Relaxed structures: Im-3m Cr(100) on F-43m ZnTe(100)

4 cells of Cr(100) on 2 of ZnTe(100), with [001] along [001]; the film is strained by +3.1% and +3.1% in the plane and −3.4% along its normal. The learned potential PET-MAD placed the film on the substrate, for up to three pairs of terminations. DFT then relaxed up to 6 Å on each side of the interface, with the rest of the substrate held and the rest of the film rigid, and the same atoms of each slab alone.

The interface (Cr32Te12Zn12), relaxed in r2SCAN+rVV10:
56
Lattice="4.303 4.303 0 -4.303 4.303 0 0 0 40.32" pbc="T T F"
Zn -0.003 0.005 6.593
Te 0.002 2.439 6.641
Te 0.004 6.177 6.637
Zn -2.15 2.154 8.232
Zn -2.147 6.455 8.23
Te -2.165 4.304 9.768
Te 2.165 4.303 9.767
Zn 0 0 11.292
Zn 0 4.303 11.292
Te 0 2.151 12.813
Te 0 6.455 12.813
Zn -2.151 2.151 14.335
Zn 2.151 2.151 14.335
Te -2.151 4.303 15.856
Te 2.151 4.303 15.856
Zn 0 0 17.377
Zn 0 4.303 17.377
Te -0.005 2.152 18.828
Te 0.009 6.454 18.846
Zn -2.144 6.453 20.286
Zn 2.151 6.453 20.318
Te -2.165 4.314 21.86
Te 2.137 4.29 21.859
Zn -0.011 2.148 22.386
Cr -0.012 4.356 23.773
Cr -2.114 6.453 23.837
Cr 2.091 6.452 23.828
Cr -0.013 8.546 23.773
Cr -0.012 2.149 25.224
Cr -2.163 4.299 25.295
Cr 2.14 4.301 25.295
Cr -0.011 6.452 25.289
Cr -0.011 4.299 26.746
Cr 4.292 4.301 26.746
Cr 2.138 2.148 26.756
Cr 2.143 6.452 26.755
Cr -0.011 2.149 28.211
Cr -2.163 4.3 28.23
Cr 2.14 4.3 28.23
Cr -0.011 6.452 28.222
Cr 2.14 2.149 29.711
Cr -0.011 4.3 29.711
Cr 4.292 4.3 29.711
Cr 2.14 6.452 29.711
Cr -0.011 2.149 31.136
Cr -2.163 4.3 31.136
Cr 2.14 4.3 31.136
Cr -0.011 6.452 31.136
Cr 2.14 2.149 32.56
Cr -0.011 4.3 32.56
Cr 4.292 4.3 32.56
Cr 2.14 6.452 32.56
Cr -0.011 2.149 33.985
Cr -2.163 4.3 33.985
Cr 2.14 4.3 33.985
Cr -0.011 6.452 33.985

The strained slab of Im-3m Cr(100) alone (Cr32), relaxed in r2SCAN+rVV10:
32
Lattice="4.303 4.303 0 -4.303 4.303 0 0 0 23.04" pbc="T T F"
Cr 2.141 2.149 6.359
Cr -0.011 4.3 6.359
Cr 4.292 4.3 6.359
Cr 2.141 6.452 6.359
Cr -0.011 2.149 7.798
Cr -2.162 4.3 7.798
Cr 2.141 4.3 7.798
Cr -0.011 6.452 7.798
Cr 2.141 2.149 9.288
Cr -0.011 4.3 9.288
Cr 4.292 4.3 9.288
Cr 2.141 6.452 9.288
Cr -0.011 2.149 10.75
Cr -2.162 4.3 10.75
Cr 2.141 4.3 10.75
Cr -0.011 6.452 10.75
Cr 2.141 2.149 12.232
Cr -0.011 4.3 12.232
Cr 4.292 4.3 12.232
Cr 2.141 6.452 12.232
Cr -0.011 2.149 13.657
Cr -2.162 4.3 13.657
Cr 2.141 4.3 13.657
Cr -0.011 6.452 13.657
Cr 2.141 2.149 15.082
Cr -0.011 4.3 15.082
Cr 4.292 4.3 15.082
Cr 2.141 6.452 15.082
Cr -0.011 2.149 16.507
Cr -2.162 4.3 16.507
Cr 2.141 4.3 16.507
Cr -0.011 6.452 16.507

The interface (Cr32Te12Zn12), relaxed in r2SCAN+rVV10:
56
Lattice="4.303 4.303 0 -4.303 4.303 0 0 0 43.2" pbc="T T F"
Te 0.006 6.438 7.072
Zn -1.569 6.461 8.998
Zn 1.576 6.464 9.004
Te -2.152 4.312 10.394
Te 2.153 4.307 10.392
Zn 0 0.021 11.933
Zn 0.001 4.281 11.93
Te 0 2.151 13.444
Te 0 6.455 13.444
Zn -2.151 2.151 14.966
Zn 2.151 2.151 14.966
Te -2.151 4.303 16.487
Te 2.151 4.303 16.487
Zn 0 0 18.008
Zn 0 4.303 18.008
Te 0 2.151 19.53
Te 0 6.455 19.53
Zn 2.137 2.365 20.931
Zn 2.178 6.363 21.119
Te -2.053 4.494 22.32
Te 1.909 4.202 22.69
Zn -0.847 6.894 24.327
Te -0.858 2.387 24.602
Zn -3.245 4.465 24.558
Cr -0.895 4.618 26.149
Cr 1.262 2.432 26.205
Cr 3.343 4.527 26.212
Cr 1.18 6.681 26.154
Cr -0.933 2.413 27.588
Cr -3.08 4.567 27.562
Cr 1.215 4.572 27.633
Cr -0.935 6.713 27.612
Cr 1.213 2.42 29.095
Cr -0.94 4.572 29.087
Cr 3.365 4.57 29.096
Cr 1.214 6.725 29.084
Cr -0.942 2.424 30.541
Cr -3.092 4.574 30.54
Cr 1.21 4.575 30.561
Cr -0.94 6.724 30.553
Cr 1.21 2.423 32.044
Cr -0.941 4.575 32.044
Cr 3.362 4.575 32.044
Cr 1.21 6.726 32.044
Cr -0.941 2.423 33.469
Cr -3.093 4.575 33.469
Cr 1.21 4.575 33.469
Cr -0.941 6.726 33.469
Cr 1.21 2.423 34.894
Cr -0.941 4.575 34.894
Cr 3.362 4.575 34.894
Cr 1.21 6.726 34.894
Cr -0.941 2.423 36.319
Cr -3.093 4.575 36.319
Cr 1.21 4.575 36.319
Cr -0.941 6.726 36.319
